Relaxed surfaces of Cu3SnTe4 (I-42m)

Miller indices refer to the conventional cell with roughly a = 6.0 Å, c = 12.0 Å. A slab's termination, or an adsorbate's site, needn't be the most stable one. Unless it was free, the lattice is the bulk crystal's, which may come from another functional.

A (112) slab (9 Cu, 3 Sn and 12 Te atoms), relaxed in r2SCAN+rVV10 with the first 8 atoms held:
24
Lattice="7.381 0 0 0 8.4763 0 0 0 22.1525" pbc="T T F"
Te 1.187 1.963 10.612
Te 5.147 4.238 10.61
Te 1.187 6.514 10.612
Te 4.967 0 10.866
Cu 2.514 0 11.543
Cu 6.204 2.119 11.543
Sn 2.514 4.238 11.543
Cu 6.204 6.357 11.543
Te 3.717 2.261 7.089
Te 3.717 6.215 7.089
Te 0.273 0 7.155
Te 0.095 4.238 7.536
Sn 5.009 0 8.066
Cu 1.352 2.129 8.069
Cu 5.029 4.238 8.065
Cu 1.352 6.347 8.069
Te 2.42 0 14.082
Te 6.188 2.115 14.09
Te 6.188 6.361 14.09
Cu 3.74 2.067 14.382
Cu 0.041 4.238 14.368
Te 2.522 4.238 14.375
Cu 3.74 6.41 14.382
Sn 0.004 0 15.629

A (001) slab (9 Cu, 3 Sn and 12 Te atoms), relaxed in r2SCAN+rVV10 with the first 12 atoms held:
24
Lattice="5.9937 0 0 0 5.9937 0 0 0 30.7885" pbc="T T F"
Sn 0 0 11.563
Cu 2.997 2.997 11.563
Te 1.609 1.609 13.183
Te 4.385 4.385 13.183
Cu 2.997 0 14.584
Cu 0 2.997 14.584
Te 4.606 1.388 15.985
Te 1.388 4.606 15.985
Cu 0 0 17.606
Sn 2.997 2.997 17.606
Te 1.388 1.388 19.226
Te 4.606 4.606 19.226
Te 0.997 0.997 7.234
Te 4.992 4.992 7.234
Cu 5.992 2.995 8.503
Cu 2.995 5.992 8.503
Te 4.336 1.654 9.947
Te 1.654 4.336 9.947
Cu 2.992 0.004 20.715
Cu 0.004 2.992 20.715
Cu 3.58 3.58 21.464
Te 4.617 1.371 22.219
Te 1.371 4.617 22.219
Sn 1.841 1.841 23.009

A (101) slab (18 Cu, 6 Sn and 24 Te atoms), relaxed in r2SCAN+rVV10:
48
Lattice="5.9937 0 0 0 13.4904 0 0 0 30.3889" pbc="T T F"
Te 1.748 4.885 7.682
Te 4.726 11.578 7.742
Te 1.391 0.832 8.886
Cu 2.6 3.045 9.039
Te 4.361 7.493 8.951
Cu 5.568 9.691 9.13
Sn 0.066 5.444 9.752
Sn 2.982 12.201 9.771
Cu 0.069 12.14 9.944
Te 4.522 3.212 10.604
Te 1.556 9.881 10.634
Cu 0.088 1.204 11.039
Cu 3.216 7.934 11.15
Te 1.619 6.148 11.999
Te 4.524 12.929 12.036
Cu 0.018 10.882 12.389
Cu 3.034 4.075 12.469
Te 1.58 2.026 12.997
Te 4.656 8.784 13.067
Cu 2.92 0.097 13.943
Cu 0.026 6.785 13.855
Te 1.365 11.651 14.436
Te 4.384 4.926 14.46
Sn 5.988 2.752 15.187
Sn 2.991 9.495 15.201
Te 1.388 7.321 15.929
Te 4.362 0.596 15.953
Cu 5.917 12.15 16.446
Cu 3.022 5.462 16.533
Te 1.659 3.463 17.322
Te 4.577 10.221 17.392
Cu 0.037 8.172 17.92
Cu 3.015 1.365 18
Te 4.616 6.099 18.39
Te 1.527 12.809 18.353
Cu 0.22 4.313 19.239
Cu 3.084 11.043 19.35
Te 4.552 2.366 19.755
Te 1.526 9.035 19.784
Cu 3.066 0.107 20.445
Sn 5.979 0.046 20.618
Sn 3.063 6.803 20.637
Cu 2.572 2.556 21.259
Te 1.364 4.753 21.438
Cu 5.597 9.202 21.35
Te 4.388 11.414 21.503
Te 1.729 0.669 22.646
Te 4.745 7.361 22.707

A (111) slab (18 Cu, 6 Sn and 24 Te atoms), relaxed in r2SCAN+rVV10 with the first 19 atoms held:
48
Lattice="8.4763 0 0 -4.2382 12.8074 0 0 0 25.8898" pbc="T T F"
Cu 0 7.105 10.751
Sn 4.238 7.105 10.751
Te 4.238 2.282 11.139
Te 0 2.178 11.435
Cu 2.119 3.552 11.751
Cu 6.357 3.552 11.751
Te -2.276 11.278 12.215
Te 2.276 11.278 12.215
Cu 0 0 12.751
Sn 4.238 0 12.751
Te 0 7.984 13.139
Te 4.238 7.881 13.435
Cu -2.119 9.255 13.751
Cu 2.119 9.255 13.751
Te 2.276 4.174 14.214
Te 6.201 4.174 14.214
Sn 0 5.702 14.75
Cu 4.238 5.702 14.75
Te 0 0.879 15.139
Te -0.002 3.44 6.992
Te 4.236 3.489 7.375
Cu 2.043 4.316 8.098
Cu 6.428 4.316 8.098
Te -1.956 12.612 8.193
Te 1.952 12.612 8.195
Cu 4.236 1.384 8.715
Sn -0.002 1.277 8.755
Te 4.238 9.344 9.117
Te -0.001 9.282 9.507
Cu -2.112 10.608 9.753
Cu 2.112 10.607 9.754
Te 1.954 5.569 10.236
Te 6.523 5.569 10.235
Te 4.238 0.846 15.422
Cu 2.08 2.183 15.789
Cu 6.396 2.183 15.789
Cu -0.001 11.267 16.109
Te -2.114 9.953 16.204
Te 2.111 9.953 16.204
Cu -2.117 7.648 17.13
Cu 2.118 7.648 17.13
Te 4.238 6.355 17.216
Sn 4.237 11.673 17.221
Te 0 6.347 17.488
Cu -0.001 3.874 17.962
Te 2.039 2.466 18.303
Te 6.437 2.464 18.303
Sn 4.239 4.098 18.966

A (213) slab (15 Cu, 5 Sn and 20 Te atoms), relaxed in r2SCAN+rVV10 with the first 15 atoms held:
40
Lattice="7.381 0 0 2.4336 13.1795 0 0 0 25.261" pbc="T T F"
Te 3.621 9.704 10.57
Sn 4.947 7.264 10.868
Te 7.401 11.53 11.331
Cu 8.638 9.308 11.426
Te 1.187 0.311 11.603
Cu 4.947 11.352 11.984
Te 5.147 2.507 12.2
Cu 6.204 0.217 12.542
Te 1.187 4.702 12.801
Sn 2.514 2.262 13.1
Te 4.967 6.528 13.563
Cu 6.204 4.306 13.658
Te 8.568 8.488 13.835
Cu 2.514 6.35 14.216
Te 5.147 10.684 14.432
Te 6.261 10.577 7.017
Te 2.709 12.71 7.653
Te 3.699 1.646 8.312
Cu 4.163 10.827 8.384
Sn 7.506 12.44 8.668
Cu 5.892 9.204 9.077
Cu 1.345 1.232 9.224
Te 7.428 3.369 9.194
Te 3.683 5.428 9.236
Cu 4.994 3.286 9.771
Te 7.594 7.506 9.932
Cu 1.385 5.17 10.301
Cu 6.219 8.366 14.791
Te 8.642 12.9 15.036
Sn 2.511 10.403 15.421
Cu 6.2 12.689 15.371
Te 2.606 1.648 15.864
Cu 7.506 1.645 15.88
Te 6.292 3.783 16.146
Cu 3.835 3.734 16.428
Te 2.627 5.862 16.711
Te 6.262 8.027 17.289
Cu 3.771 7.971 17.513
Sn 7.461 5.575 18.081
Te 2.213 9.8 18.055

A (211) slab (12 Cu, 4 Sn and 16 Te atoms), relaxed in r2SCAN+rVV10 with the first 12 atoms held:
32
Lattice="7.381 0 0 0.0803 11.2392 0 0 0 24.589" pbc="T T F"
Cu 6.204 5.628 10.411
Te 3.84 6.549 10.617
Cu 4.947 1.616 11.065
Te 2.494 2.242 11.32
Cu 3.771 8.842 11.72
Te 1.407 9.645 12.215
Sn 2.514 4.829 12.374
Te 7.262 5.693 12.725
Cu 1.257 0.816 13.028
Te 6.274 1.737 13.234
Cu 0.08 8.043 13.682
Te 5.008 8.669 13.937
Te 2.312 4.142 7.371
Te 0.989 0.138 7.76
Sn 4.326 2.288 7.785
Cu 3.431 11.219 8.378
Te 7.224 7.078 8.549
Cu 1.34 2.388 8.994
Cu 2.072 6.062 8.954
Te 6.299 3.232 9.604
Sn 0.186 9.579 9.682
Te 4.921 10.459 10.181
Cu 6.337 3.987 14.427
Te 3.845 4.792 14.844
Sn 5.019 0.041 15.029
Cu 3.341 7.245 15.148
Te 2.374 0.89 15.321
Cu 1.989 3.356 15.701
Te 1.228 8.211 15.949
Cu 0.837 10.569 16.434
Te 7.175 3.536 16.802
Te 6.416 0.84 17.407
